Relaxed surfaces of MnYFeO4 (Pnma)

Miller indices refer to the conventional cell with roughly a = 11.0 Å, b = 6.5 Å, c = 5.2 Å. A slab's termination, or an adsorbate's site, needn't be the most stable one. Unless it was free, the lattice is the bulk crystal's, which may come from another functional.

A (121) slab (16 Fe, 16 Mn, 64 O and 16 Y atoms), relaxed in r2SCAN:
112
Lattice="12.0939 0 0 4.4116 11.4768 0 0 0 25.9085" pbc="T T F"
O 4.857 4.088 7.586
O 8.264 0.436 8.162
O 5.169 1.193 8.37
O 11.153 2.342 8.429
O 7.673 8.745 8.564
Y 8.844 10.653 8.622
O 13.748 8.486 8.737
Fe 4.36 2.82 8.786
Y 6.186 5.158 8.766
O 10.481 9.409 8.803
Fe 9.765 1.2 8.917
Fe 12.82 6.859 9.036
O 4.346 9.321 8.965
Mn 6.989 1.682 9.108
Mn 9.403 7.665 9.11
Mn 12.909 2.217 9.202
Mn 3.318 7.711 9.177
O 8.333 5.662 9.313
O 2.393 6.043 9.398
O 11.068 6.409 9.433
Fe 6.03 8.586 9.363
O 5.099 6.876 9.471
Y 12.454 10.111 9.509
Y 10.257 4.24 9.629
O 2.705 2.669 9.764
O 8.799 2.59 9.91
O 5.812 3.471 10.049
O 14.306 11.369 10.352
O 12.197 3.637 10.543
O 8.378 11.068 10.678
O 7.083 0.435 10.754
O 0.774 0.813 10.78
Y 4.049 10.35 11.008
Y 2.123 4.583 11.059
Fe 8.303 6.084 11.202
O 9.097 7.798 11.214
O 6.018 8.99 11.232
O 3.272 8.167 11.253
O 12.206 8.915 11.479
Fe 5.49 0.287 11.632
Mn 2.781 1.273 11.565
Mn 8.839 1.271 11.639
Mn 11.042 6.987 11.609
O 9.817 5.062 11.719
Mn 4.996 7.104 11.734
Fe 12.19 2.256 11.856
Fe 13.696 7.848 11.948
O 3.99 5.085 12.085
O 6.708 5.924 12.117
O 12.938 6.113 12.108
Y 5.819 3.699 12.274
Y 7.949 9.424 12.271
O 4.681 1.791 12.432
O 10.571 2.002 12.685
O 1.703 2.83 12.665
O 7.796 2.851 12.863
O 9.85 10.512 13.045
O 15.944 10.532 13.243
O 7.075 11.361 13.223
O 8.554 0.095 13.476
Y 9.697 3.938 13.638
Y 11.827 9.663 13.634
O 4.708 7.25 13.801
O 10.938 7.439 13.791
O 13.656 8.278 13.823
Fe 3.95 5.514 13.961
Fe 5.456 11.107 14.052
Mn 12.65 6.259 14.174
O 7.829 8.301 14.19
Mn 4.395 0.615 14.269
Mn 10.454 0.613 14.344
Fe 7.745 1.599 14.277
Mn 6.604 6.376 14.3
O 5.44 4.448 14.429
O 11.628 4.373 14.677
O 2.28 5.196 14.655
O 8.549 5.564 14.694
Fe 9.343 7.278 14.707
Y 3.43 8.779 14.85
Y 1.504 3.013 14.9
O 12.461 1.073 15.128
O 6.152 1.451 15.155
O 9.268 2.294 15.231
O 5.449 9.725 15.366
O 3.34 1.994 15.557
O 11.834 9.892 15.86
O 8.847 10.773 15.999
O 14.941 10.694 16.144
Y 7.389 9.123 16.279
Y 5.192 3.251 16.4
O 12.547 6.487 16.437
Fe 11.616 4.777 16.546
O 6.578 6.954 16.476
O 3.16 7.32 16.511
O 9.313 7.7 16.596
Mn 2.234 5.652 16.732
Mn 4.737 11.146 16.707
Mn 6.246 0.204 16.8
Mn 8.243 5.698 16.799
O 13.3 4.042 16.944
Fe 4.826 6.504 16.872
Fe 3.47 0.686 16.992
O 7.165 3.953 17.106
Y 11.46 8.205 17.143
Fe 13.287 10.542 17.123
O 3.898 4.877 17.171
Y 8.803 2.71 17.286
O 9.973 4.618 17.345
O 8.065 0.693 17.539
O 6.494 11.021 17.479
O 4.971 1.45 17.746
O 12.789 9.275 18.322

A (301) slab (16 Fe, 16 Mn, 64 O and 16 Y atoms), relaxed in r2SCAN:
112
Lattice="6.2894 0 0 0 19.0943 0 0 0 27.6461" pbc="T T F"
O 1.572 17.754 7.874
O 1.572 14.314 8.129
Fe 1.572 7.116 8.646
O 0.178 8.339 8.578
O 2.966 8.339 8.578
Fe 1.572 16.098 8.622
O 3.151 11.653 8.743
O 6.284 11.653 8.743
Y 1.572 10.107 8.794
Y 1.572 0.454 8.955
O 4.717 2.893 9.301
O 4.717 5.504 9.289
Mn 0.121 13.573 9.279
Mn 3.023 13.573 9.279
O 1.572 5.406 9.427
O 1.572 2.716 9.466
Mn 3.227 4.228 9.461
Mn 6.207 4.228 9.461
Y 4.717 7.699 9.704
Fe 4.717 11.332 9.678
O 0.126 15.931 9.947
O 3.019 15.931 9.947
O 3.327 0.05 10.088
O 6.107 0.05 10.088
Y 4.717 17.269 10.081
Fe 4.717 1.36 10.28
O 4.717 13.196 10.482
O 1.572 13.448 10.78
O 4.717 9.875 10.869
O 1.572 10.155 10.984
Fe 1.572 2.897 11.392
O 0.158 4.138 11.593
O 2.987 4.138 11.593
O 3.297 7.383 11.632
O 6.137 7.383 11.632
Fe 1.572 11.883 11.737
Y 1.572 15.54 11.704
Y 1.572 6.014 11.787
O 4.717 1.489 12.178
Mn 3.164 9.491 12.239
Mn 6.271 9.491 12.239
O 4.717 17.71 12.239
Mn 3.154 0.073 12.432
Mn 6.28 0.073 12.432
O 1.572 1.433 12.519
O 1.572 17.652 12.472
Y 4.717 13.093 12.722
Y 4.717 3.626 12.914
Fe 4.717 7.152 12.864
O 0.136 11.707 12.963
O 3.009 11.707 12.963
O 3.294 14.954 13.05
O 6.14 14.954 13.05
Fe 4.717 16.179 13.296
O 4.717 8.891 13.642
O 1.572 9.226 13.656
O 4.717 5.677 13.99
O 1.572 6.012 14.004
Fe 1.572 17.818 14.35
O 0.149 19.044 14.596
O 2.996 19.044 14.596
O 3.281 3.196 14.683
O 6.153 3.196 14.683
Y 1.572 11.277 14.732
Fe 1.572 7.751 14.782
Y 1.572 1.81 14.924
O 4.717 13.47 15.127
Mn 0.009 14.83 15.214
Mn 3.135 14.83 15.214
O 4.717 16.346 15.174
Mn 0.019 5.412 15.407
Mn 3.126 5.412 15.407
O 1.572 16.287 15.407
O 1.572 13.414 15.468
Fe 4.717 3.02 15.909
Y 4.717 8.889 15.859
Y 4.717 18.458 15.942
O 0.152 7.52 16.015
O 2.993 7.52 16.015
O 3.302 10.765 16.053
O 6.132 10.765 16.053
Fe 4.717 12.006 16.254
O 4.717 4.748 16.662
O 1.572 5.028 16.777
O 4.717 1.455 16.866
O 1.572 1.707 17.165
Fe 1.572 13.543 17.366
O 0.183 14.853 17.558
O 2.962 14.853 17.558
Y 1.572 16.729 17.565
O 3.271 18.067 17.699
O 6.164 18.067 17.699
Y 1.572 7.204 17.942
Fe 1.572 3.571 17.968
O 4.717 9.497 18.219
Mn 0.082 10.675 18.186
Mn 3.062 10.675 18.186
O 4.717 12.187 18.18
O 1.572 12.011 18.345
Mn 3.266 1.33 18.368
Mn 6.168 1.33 18.368
O 1.572 9.399 18.357
Y 4.717 14.449 18.691
O 0.006 3.251 18.903
O 3.139 3.251 18.903
Y 4.717 4.796 18.853
Fe 4.717 7.787 19
Fe 4.717 17.899 19.024
O 3.323 6.564 19.069
O 6.111 6.564 19.069
O 4.717 0.589 19.518
O 4.717 16.243 19.772

A (021) slab (16 Fe, 16 Mn, 64 O and 16 Y atoms), relaxed in r2SCAN:
112
Lattice="11.1581 0 0 0 12.0939 0 0 0 26.2868" pbc="T T F"
O 3.646 0.115 7.846
O 0.132 9.819 7.823
O 10.301 3.509 7.897
O 9.569 0.738 8.005
Fe 0.672 4.476 8.46
Mn 0.36 8.05 8.52
Fe 10.278 11.171 8.53
Mn 11 1.846 8.599
Y 2.233 10.894 8.61
Y 8.439 4.377 8.682
O 1.15 6.237 8.812
O 6.565 5.505 9.025
O 7.257 2.776 9.148
O 1.379 2.858 9.12
O 0.639 0.161 9.187
O 7.451 8.707 9.251
O 6.264 11.706 9.326
Fe 4.585 0.451 9.367
O 2.028 8.796 9.488
Y 8.012 0.834 9.749
Mn 5.635 3.815 9.842
Fe 6.598 7.171 9.811
Mn 5.838 9.858 9.755
Y 3.068 6.843 9.943
O 4.893 7.993 10.23
O 9.405 11.034 10.219
O 3.572 11.173 10.344
O 4.574 2.075 10.427
O 10.541 7.99 10.415
O 10.067 1.785 10.524
O 3.804 4.85 10.542
O 9.339 4.868 10.594
Y 2.51 2.911 11.026
Fe 0.976 8.792 11.094
Y 8.673 9.104 11.092
Mn 11.022 0.054 11.211
Mn 11.117 6.055 11.154
Fe 10.248 3.357 11.422
O 7.364 7.192 11.597
O 1.807 7.158 11.712
O 6.568 9.931 11.715
O 0.744 4.187 11.808
O 7.358 0.985 11.901
O 6.284 4.113 11.876
O 0.839 10.411 11.928
O 1.75 1.078 11.984
Fe 4.607 4.879 12.291
Mn 5.534 2.121 12.37
Mn 5.631 8.202 12.421
Y 3.003 11.243 12.441
Y 8.08 5.301 12.465
Fe 6.499 11.542 12.597
O 3.74 3.382 13.019
O 4.83 0.229 13.079
O 9.341 3.423 13.088
O 10.192 6.18 13.076
O 10.409 0.342 13.208
O 4.613 6.485 13.211
O 3.762 9.241 13.198
O 9.319 9.283 13.268
Fe 0.92 1.122 13.69
Y 8.582 1.421 13.846
Y 2.501 7.363 13.822
Mn 0.052 4.462 13.866
Mn 11.113 10.543 13.917
Fe 10.186 7.785 13.996
O 7.329 11.586 14.303
O 6.418 2.253 14.359
O 0.705 8.551 14.411
O 1.779 11.679 14.386
O 6.323 8.477 14.479
O 0.989 2.734 14.572
O 7.386 5.506 14.574
O 1.785 5.472 14.689
Fe 4.669 9.307 14.865
Mn 5.443 0.516 15.076
Mn 5.538 6.61 15.133
Y 3.094 3.56 15.195
Fe 6.555 3.872 15.193
Y 8.089 9.754 15.261
O 3.76 7.797 15.693
O 9.383 7.814 15.745
O 4.488 10.879 15.763
O 9.151 1.491 15.943
O 4.962 4.674 15.871
O 10.153 10.589 15.86
O 3.826 1.63 16.068
O 10.472 4.671 16.057
Y 8.647 5.822 16.344
Mn 0.056 8.849 16.445
Mn 0.258 2.806 16.532
Fe 1.018 5.493 16.476
Y 2.433 11.83 16.538
O 7.607 3.868 16.799
Fe 10.164 0.119 16.92
O 0.685 0.958 16.961
O 1.872 3.958 17.036
O 6.218 0.41 17.1
O 1.678 9.888 17.139
O 6.958 9.807 17.167
O 0.986 7.16 17.262
O 6.729 6.427 17.475
Y 2.86 8.288 17.605
Y 7.812 1.77 17.677
Mn 5.421 10.818 17.688
Fe 4.699 1.493 17.757
Mn 5.939 4.614 17.767
Fe 6.251 8.188 17.827
O 3.99 11.927 18.282
O 9.225 0.456 18.441
O 4.722 9.156 18.39
O 5.711 2.845 18.464

A (411) slab (20 Fe, 20 Mn, 80 O and 20 Y atoms), relaxed in r2SCAN with the first 53 atoms held:
140
Lattice="8.1384 0 0 -3.1654 19.4787 0 0 0 27.463" pbc="T T F"
Mn 4.125 8.179 11.651
Mn -1.526 17.919 11.651
O 1.814 4.645 11.919
O 4.669 6.159 11.929
Y 2.046 2.328 12.023
O 0.169 14.322 11.963
Fe 1.123 19.065 11.984
O 2.79 15.603 12.135
O 6.178 8.606 12.223
O 4.56 18.31 12.248
Y 6.115 2.622 12.445
O 2.605 0.245 12.591
O 0.96 9.922 12.634
Fe 3.497 4.989 12.746
Mn 6.556 6.543 12.794
Fe 1.476 8.098 12.842
Mn 0.904 16.283 12.794
O 4.013 3.165 12.954
O 2.368 12.842 12.997
Y -1.142 10.465 13.143
O 5.386 14.256 13.34
O 6.934 4.481 13.365
O -0.983 16.963 13.452
Y 2.927 10.759 13.564
Fe 0.685 13.5 13.604
O 1.639 18.243 13.625
O 0.304 6.928 13.659
O 3.159 8.442 13.669
Mn 0.848 4.908 13.937
Mn 3.334 14.647 13.937
O 6.674 1.374 14.206
O 1.391 2.887 14.215
O 5.029 11.051 14.249
Fe -2.155 15.794 14.27
Y 3.741 18.535 14.31
O -0.487 12.331 14.422
O 2.9 5.334 14.509
O 1.282 15.038 14.534
Y -0.328 18.829 14.731
O 5.821 6.65 14.921
O 4.3 16.452 14.877
Fe 0.219 1.717 15.032
Mn 3.278 3.272 15.08
Fe 6.336 4.827 15.128
Mn 5.764 13.011 15.08
O -2.43 19.372 15.24
O -0.91 9.57 15.284
Y 3.718 7.193 15.429
O 2.109 10.984 15.626
O 3.656 1.209 15.651
O 3.878 13.691 15.739
Y -0.351 7.488 15.851
Fe 5.545 10.229 15.89
O 5.087 14.797 7.978
O -0.54 16.559 8.083
Mn 5.251 13.122 8.514
Fe -0.138 14.786 8.46
O 0.943 19.393 8.52
Mn 2.437 3.535 8.708
Y -2.623 16.789 8.679
O 6.943 1.315 8.847
O 5.66 11.254 8.783
O 0.597 4.095 8.992
O 3.163 5.272 9.13
O 1.567 15.037 9.148
Y 1.339 17.3 9.065
Fe 2.486 0.412 9.233
O -1.06 13.321 9.204
Mn 5.044 1.477 9.356
Mn -0.654 11.448 9.539
Fe 7.515 2.867 9.646
O 3.508 17.512 9.588
Y 5.178 5.665 9.832
O 5.002 7.896 9.771
O -0.276 9.633 9.785
O -2.054 18.782 9.789
O 2.942 2.116 9.932
O 1.101 11.812 10.054
Y 1.27 5.881 10.208
O 4.234 13.13 10.227
O 5.841 3.588 10.276
Mn 7.436 0.098 10.449
Fe 6.687 8.311 10.372
O -0.845 6.494 10.495
Fe 4.767 11.273 10.482
Mn 1.592 9.897 10.612
Y 2.072 13.686 10.761
O -2.491 16.083 10.766
O 2.005 7.825 11.04
O 0.555 17.49 11.082
O 5.525 0.714 11.235
O -0.039 2.087 11.341
O 3.522 10.216 11.327
Y -1.912 14.023 11.344
Fe 3.926 16.794 11.307
O -1.784 11.726 11.447
O 5.131 3.684 15.933
O -0.1 5.168 15.919
O -1.627 14.98 15.89
Mn 0.071 11.289 16.117
Mn 5.67 1.688 16.435
O 1.741 7.704 16.615
O 4.286 9.111 16.567
Fe 2.754 12.504 16.571
Y 0.484 15.275 16.629
O 0.26 17.672 16.6
O 3.228 19.179 16.603
O 6.135 11.791 16.813
O -0.261 1.894 16.906
O 2.457 3.308 17.083
Y 4.542 15.578 17.085
O 1.02 13.177 17.193
Fe 2.074 17.836 17.154
Mn 0.024 0.005 17.261
Fe 2.999 1.56 17.418
Mn 2.464 9.621 17.375
O 2.432 16.05 17.431
O 4.174 6.472 17.637
Y 0.34 4.077 17.8
O 6.687 7.754 17.772
O 5.223 17.649 17.766
O 1.797 0.166 17.972
Mn -1.057 17.789 18.014
Y 4.567 4.2 18.104
O 0.605 10.382 18.066
O 4.623 1.94 18.181
Fe 2.365 6.9 18.292
O 3.161 11.799 18.328
Mn 4.902 8.143 18.387
Fe -0.853 9.327 18.549
O -0.664 16.075 18.544
O 6.542 4.295 18.57
O 5.054 14.184 18.715
Y 5.334 11.965 18.807
O 1.712 5.37 18.902
O 3.146 8.482 18.996
Y 1.066 12.185 19.078
O 5.6 9.764 19.204
Fe -1.346 14.54 19.286
O -0.866 12.786 19.786

A (201) slab (12 Fe, 12 Mn, 48 O and 12 Y atoms), relaxed in r2SCAN with the first 34 atoms held:
84
Lattice="6.2894 0 0 0 15.2056 0 0 0 27.6449" pbc="T T F"
Y 4.717 3.631 11.733
O 1.572 1.401 11.783
Mn 0 0 11.927
Mn 3.145 0 11.927
Y 1.572 11.575 12.122
O 4.717 13.805 12.072
O 4.717 5.885 12.415
O 1.572 6.221 12.37
O 1.572 13.786 12.411
Fe 1.572 8.066 12.796
Fe 4.717 12.55 13.427
O 3.294 11.283 13.508
O 6.14 11.283 13.508
O 3.294 3.614 13.58
O 6.14 3.614 13.58
Y 4.717 9.443 13.667
Mn 0 5.848 13.822
Mn 3.145 5.848 13.822
Y 1.572 2.254 13.978
O 0.15 0.413 14.137
O 2.995 0.413 14.137
O 0.15 8.083 14.065
O 2.995 8.083 14.065
Fe 1.572 14.353 14.218
Fe 4.717 3.63 14.849
O 1.572 5.812 15.23
O 4.717 13.117 15.234
O 4.717 5.476 15.275
Y 4.717 0.122 15.523
O 1.572 13.098 15.573
Mn 0 11.697 15.718
Mn 3.145 11.697 15.718
Y 1.572 8.066 15.912
O 4.717 10.296 15.862
O 1.572 12.943 7.822
O 1.573 4.668 8.066
O 4.717 2.399 8.342
Mn 0.082 3.46 8.283
Mn 3.063 3.46 8.283
Y 1.572 14.901 8.534
O 1.572 1.971 8.636
O 1.571 9.677 8.793
Fe 1.572 11.507 8.941
Fe 4.717 0.98 9.562
O 3.348 14.808 9.7
O 6.086 14.808 9.699
O 3.2 7.243 9.944
O 6.233 7.241 9.943
Y 1.573 5.823 10.045
Y 4.717 12.944 10.037
Mn 0.1 9.239 10.087
Mn 3.044 9.242 10.087
O 0.125 11.637 10.271
O 3.019 11.635 10.269
O 0.144 3.889 10.352
O 3.002 3.889 10.352
Fe 1.572 2.658 10.455
Fe 4.717 7.151 10.999
O 4.717 1.402 11.438
O 4.718 9.093 11.425
O 1.572 9.393 11.548
O 4.764 2.308 16.087
O 1.664 2.616 16.289
O 1.607 10.32 16.261
Fe 1.622 4.595 16.655
O 3.307 7.674 17.178
O 6.037 7.855 17.276
Fe 4.579 9.06 17.32
O 6.064 0.068 17.417
O 3.155 0.424 17.424
Y 4.759 5.991 17.351
Mn 3.216 2.41 17.495
Mn 6.149 2.565 17.583
O 3.222 4.308 17.625
Y 1.58 14.007 17.591
O 0.11 4.535 17.712
O 3.234 12.565 17.715
Fe 2.126 10.859 18.042
O 0.504 12.12 18.178
Fe 4.656 0.269 18.73
O 3.818 10.157 18.745
O 4.583 2.155 18.801
Y 4.837 12.121 19.041
O 4.627 14.078 19.854

A (111) slab (12 Fe, 12 Mn, 48 O and 12 Y atoms), relaxed in r2SCAN with the first 34 atoms held:
84
Lattice="8.1384 0 0 3.2779 11.8505 0 0 0 27.4496" pbc="T T F"
O 4.742 2.054 11.506
Fe 4.289 7.053 11.499
O 3.691 5.261 11.63
O 2.605 7.941 11.613
Mn 0 0 11.891
Mn 1.639 5.925 11.891
O 8.811 3.909 12.169
O 7.725 6.59 12.152
Fe 7.128 4.797 12.283
O 6.674 9.796 12.277
O 1.887 0.814 12.374
Fe 8.358 10.555 12.752
O 4.804 7.333 13.313
O 7.403 1.318 13.564
O 5.956 4.317 13.627
O 3.656 10.499 13.55
Y 5.301 2.055 13.664
Y 6.906 7.967 13.703
Y 1.232 2.539 13.838
Mn 4.069 5.253 13.77
Mn 5.708 11.178 13.77
O 2.183 6.189 13.914
Y 2.837 8.451 13.876
O 4.483 0.007 13.99
O 8.873 9.188 13.977
O 3.334 3.173 14.227
Fe 11.197 11.802 14.789
O 6.252 9.692 15.167
O 1.464 0.71 15.264
Fe 9.149 5.709 15.258
O 8.552 3.916 15.389
O 7.466 6.597 15.371
Mn 6.499 4.581 15.649
Mn 8.138 10.506 15.649
O 1.498 0.755 7.892
Mn 3.185 1.385 8.298
O 4.934 2.208 8.64
O 9.997 11.061 8.605
Fe 3.545 11.839 8.945
Mn 5.771 0.637 9.674
O 8.049 8.403 9.716
O 6.973 11.774 9.824
O 2.526 2.712 9.926
O 9.015 5.691 9.928
Y 8.615 3.431 10.009
Y 10.048 9.368 9.988
Y 4.583 3.718 10.143
Mn 7.415 6.65 10.11
O 4.078 10.338 10.102
O 7.784 1.359 10.246
Y 6.199 9.668 10.17
O 5.634 7.44 10.272
O 6.617 4.65 10.412
Fe 3.083 1.227 11.045
O 9.557 10.972 11.421
O 5.575 2.566 15.914
O 4.448 5.275 15.851
Fe 3.9 3.44 16.027
O 3.336 8.461 16.097
O 9.969 11.381 16.088
Fe 5.067 9.219 16.566
O 9.656 6.027 17.06
O 2.616 2.97 17.224
O 7.37 11.762 17.327
Y 3.664 6.553 17.381
Y 2.031 0.721 17.453
Mn 8.964 3.969 17.535
Y 7.627 7.083 17.506
O 8.669 8.976 17.47
Mn 10.646 10.064 17.54
O 5.567 7.735 17.628
O 4.413 10.583 17.633
Y 6.062 1.212 17.685
O 7.099 4.892 17.723
O 8.148 1.851 18.094
Fe 8.142 10.462 18.455
Fe 5.67 4.302 18.721
O 9.74 11.209 18.924
O 3.979 5.06 18.99
O 5.015 2.584 19.065
Mn 3.24 3.289 19.271
O 1.47 4.015 19.531
O 2.452 1.566 19.604
Fe 0.769 2.326 19.728

A (011) slab (12 Fe, 12 Mn, 48 O and 12 Y atoms), relaxed in r2SCAN:
84
Lattice="8.1384 0 0 0 11.1581 0 0 0 27.6352" pbc="T T F"
O 1.043 0.202 7.807
Mn 2.958 0.274 8.019
O 4.781 0.942 8.013
Y 0.384 2.2 8.902
Y 4.596 2.862 8.945
O 6.674 9.382 8.901
O 6.707 3.554 8.95
Fe 0.132 10.285 9.013
O 2.337 7.117 9.136
O 3.229 4.638 9.164
O 2.516 1.908 9.265
Fe 4.044 6.286 9.286
Mn 5.587 10.924 9.563
Mn 1.607 5.568 9.871
O 3.538 10.425 9.853
O 7.554 0.715 9.98
O 7.978 6.255 10.019
Fe 7.154 4.622 10.425
O 0.808 3.856 10.61
O 4.822 7.291 10.644
O 0.722 9.404 10.639
Y 6.922 8.103 10.735
Fe 3.103 0.892 10.753
Y 2.758 8.592 10.822
O 4.75 1.824 10.859
O 6.193 10.124 11.641
O 2.257 6.454 11.765
Mn 8.039 11.088 11.847
O 5.997 4.667 11.9
Mn 4.162 5.698 11.966
O 1.814 0.915 12.059
Y 5.356 2.564 12.817
Y 1.298 3.067 12.769
O 7.445 1.869 12.949
O 3.395 3.839 12.925
O 7.45 7.443 12.871
O 3.338 9.358 12.866
Fe 5.031 10.22 13.039
Fe 0.976 6.558 13.086
O 4.419 0.737 13.737
O 0.45 4.867 13.763
Mn 6.58 5.572 13.786
Mn 2.349 11.151 13.849
O 4.511 6.316 13.898
O 0.341 10.446 13.872
Fe 7.954 0.979 14.549
Fe 3.899 4.641 14.596
O 1.485 7.448 14.686
O 5.534 9.418 14.71
O 1.479 1.864 14.764
O 5.592 3.779 14.769
Y 3.573 8.143 14.818
Y 7.631 8.646 14.867
O 7.115 6.494 15.576
Mn 4.768 0.119 15.669
O 2.933 10.246 15.735
Mn 0.891 5.509 15.788
O 6.673 0.875 15.87
O 2.737 4.545 15.994
Y 6.172 3.012 16.813
O 4.18 7.403 16.776
Y 2.008 2.523 16.9
Fe 5.827 6.471 16.882
O 4.107 1.712 16.991
O 0.069 3.825 16.996
O 8.122 9.435 17.025
Fe 1.776 10.201 17.21
O 0.952 0.676 17.616
O 1.375 6.294 17.655
O 5.392 4.846 17.782
Mn 7.323 11.147 17.764
Mn 3.342 5.345 18.072
Fe 4.886 0.707 18.349
O 6.414 7.487 18.371
O 6.592 1.538 18.499
O 5.701 10.217 18.471
Fe 0.66 4.706 18.622
O 2.256 3.803 18.734
Y 0.407 7.779 18.733
Y 4.334 8.441 18.69
O 2.223 9.133 18.685
Mn 5.972 5.853 19.616
O 4.149 6.521 19.623
O 7.886 5.781 19.828

A (101) slab (12 Fe, 12 Mn, 48 O and 12 Y atoms), relaxed in r2SCAN:
84
Lattice="6.2894 0 0 0 12.2955 0 0 0 29.3614" pbc="T T F"
O 4.855 0.399 8.14
O 3.336 6.107 8.14
Mn 6.052 1.775 8.233
O 0.088 5.93 8.181
Mn 3.053 7.978 8.206
O 1.477 0.847 8.56
Y 1.722 4.968 9.035
O 1.634 8.922 9.033
Fe 4.957 6.457 9.122
O 4.666 8.366 9.228
Y 1.443 11.087 9.216
O 0.229 3.166 9.55
O 3.07 3.265 9.698
Fe 4.608 0.075 9.886
Fe 1.767 2.012 10.02
O 3.202 11.193 10.415
O 6.053 11.187 10.475
Fe 1.488 7.971 10.65
O 4.764 5.753 10.922
O 1.592 6.1 10.887
Y 4.788 3.428 11.025
Y 4.657 9.462 11.112
O 4.674 1.194 11.411
O 1.559 1.282 11.723
O 0.117 8.345 11.898
O 2.914 8.353 11.883
Mn 3.186 6.163 12.309
Mn 6.284 6.159 12.337
Mn 3.113 0.01 12.377
Mn 6.23 0.041 12.37
O 3.333 3.946 12.788
O 6.17 3.966 12.799
O 4.66 11.016 12.936
O 1.533 11.086 13.234
Y 1.598 2.789 13.565
O 1.581 6.54 13.687
Y 1.552 8.891 13.654
O 4.727 6.256 13.838
Fe 4.737 4.366 14.002
O 0.125 1.098 14.284
O 2.969 1.073 14.302
Fe 4.676 10.226 14.597
Fe 1.532 12.195 14.765
O 3.269 9.028 15.077
O 6.113 9.053 15.059
Fe 1.592 5.76 15.359
O 1.582 3.87 15.524
Y 4.697 1.235 15.708
O 4.726 3.586 15.674
Y 4.742 7.337 15.796
O 4.678 11.335 16.128
O 1.515 11.405 16.425
O 0.188 6.18 16.573
O 3.026 6.16 16.562
Mn 3.139 3.966 17.025
Mn 3.085 10.085 16.992
Mn 6.258 10.116 16.984
Mn 0.041 3.963 17.052
O 3.261 1.781 17.464
O 6.059 1.773 17.478
O 4.703 8.844 17.638
O 1.529 8.932 17.95
Y 1.512 0.664 18.249
Y 1.643 6.698 18.337
O 1.62 4.373 18.44
O 4.737 4.026 18.475
Fe 4.633 2.155 18.711
O 0.057 11.229 18.946
O 2.908 11.235 18.887
Fe 4.912 8.114 19.341
Fe 1.463 10.051 19.475
O 6.215 6.861 19.663
O 3.374 6.96 19.812
O 1.521 1.76 20.134
Y 4.588 11.335 20.145
Fe 1.812 3.669 20.239
O 4.778 1.204 20.329
Y 4.867 5.158 20.327
O 4.621 9.279 20.801
Mn 2.908 8.351 21.129
Mn 6.198 2.147 21.156
O 0.191 4.019 21.221
O 3.232 4.196 21.18
O 1.71 9.727 21.221

A (321) slab (20 Fe, 20 Mn, 80 O and 20 Y atoms), relaxed in r2SCAN:
140
Lattice="12.0939 0 0 1.1407 13.7636 0 0 0 27.046" pbc="T T F"
O 11.424 0.539 8.021
O 8.783 1.237 8.472
Y 12.49 12.247 8.694
Fe 1.21 0.835 8.775
O 2.391 2.283 8.8
O 7.783 4.184 8.785
Y 5.951 5.348 8.763
O 4.125 6.581 8.79
O 10.048 6.823 8.861
Fe 8.465 7.808 8.92
O 2.404 12.652 9.131
O 9.356 9.418 9.207
O 3.236 9.651 9.174
Mn 10.398 1.453 9.283
O 6.748 7.253 9.296
O 12.661 7.56 9.321
Mn 4.898 8.516 9.276
Mn 11.01 8.452 9.295
Fe 7.723 2.375 9.408
Mn 4.116 1.795 9.471
O 12.096 10.148 9.56
O 5.939 10.24 9.596
Fe 1.63 9.044 9.762
Y 9.604 4.912 9.921
Y 4.232 11.566 9.881
O 8.298 12.61 9.9
O 12.064 1.789 10.248
O 6.003 2 10.163
O 11.558 13.263 10.335
O 5.165 13.63 10.328
Y 7.884 10.527 10.541
O 9.342 2.654 10.557
Y 1.417 3.44 10.621
Fe 3.785 6.223 10.584
O 5.341 5.031 10.777
O 11.613 4.821 10.871
Fe 9.811 12.864 10.901
Mn 7.194 13.735 11.183
O 3.352 2.556 11.265
O 2.228 5.568 11.325
Mn 12.623 6.807 11.266
O 4.632 7.769 11.309
O 10.926 8.102 11.398
Mn 12.013 0.14 11.515
O 8.516 5.894 11.488
Mn 6.563 7.032 11.477
O 1.577 8.884 11.682
O 9.82 11.208 11.843
Fe 3.355 0.748 11.881
Fe 9.263 7.6 11.985
O 7.74 8.715 11.98
Y 11.754 10.161 12.046
O 3.967 11.1 11.985
Y 5.29 3.25 12.16
O 7.986 0.241 12.264
O 7.076 11.902 12.312
O 1.707 0.279 12.553
O 12.938 11.994 12.589
Y 9.108 2.04 12.754
Fe 11.595 4.582 12.771
Y 3.487 8.943 12.782
O 4.946 1.051 12.88
O 1.018 3.441 12.892
O 11.045 1 13.149
Fe 5.524 11.345 13.087
O 7.262 3.351 13.156
O 12.355 6.216 13.344
O 9.997 4.089 13.549
Mn 2.206 5.309 13.523
Mn 8.253 5.309 13.523
O 6.508 6.529 13.497
Mn 2.776 12.191 13.523
Mn 8.823 12.191 13.523
O 4.151 4.402 13.702
O 9.244 7.267 13.89
O 5.46 9.618 13.897
Fe 12.122 13.037 13.959
O 3.393 7.177 14.154
O 11.56 9.568 14.166
Y 0.925 1.675 14.264
Fe 4.911 6.036 14.275
Y 7.397 8.578 14.292
O 2.705 10.34 14.493
O 4.708 12.388 14.457
O 10.57 12.48 14.734
O 8.52 10.378 14.782
Y 11.215 7.369 14.886
Y 4.751 0.457 15
O 8.765 1.903 15.066
Fe 7.243 3.018 15.061
O 1.585 13.282 15.061
Fe 1.057 9.87 15.165
O 7.826 13.174 15.203
O 2.835 1.735 15.364
Mn 4.492 10.479 15.531
O 5.58 2.516 15.648
Mn 9.943 3.586 15.569
O 7.989 4.725 15.558
O 11.874 2.85 15.737
O 2.183 5.05 15.721
Mn 3.882 3.811 15.78
O 1.06 8.063 15.781
Mn 10.452 10.647 15.863
Fe 7.835 11.518 16.145
O 4.893 5.798 16.175
O 11.165 5.588 16.269
Y 2.994 7.178 16.425
Y 8.622 0.091 16.505
Fe 0.626 4.396 16.462
O 7.163 7.964 16.489
O 12.481 10.752 16.718
O 6.088 11.119 16.711
O 4.442 8.829 16.798
O 10.502 8.618 16.883
Y 6.902 5.706 17.125
O 9.348 11.772 17.146
Y 1.32 12.816 17.165
Fe 2.782 1.575 17.284
O 10.567 0.379 17.45
O 4.409 0.47 17.486
Fe 8.782 8.243 17.638
Mn 12.39 8.823 17.575
O 3.845 3.059 17.725
O 9.757 3.366 17.75
O 7.15 1.2 17.839
Mn 11.608 2.103 17.77
Mn 5.496 2.166 17.751
Mn 6.108 9.165 17.763
O 1.176 0.968 17.872
O 3.149 11.73 17.915
Fe 8.041 2.81 18.126
O 6.458 3.795 18.185
O 2.021 8.335 18.246
O 12.381 4.038 18.256
Y 10.555 5.27 18.283
O 8.723 6.434 18.261
Fe 3.201 9.784 18.271
Y 5.156 12.135 18.352
O 7.723 9.382 18.574
O 5.082 10.079 19.025
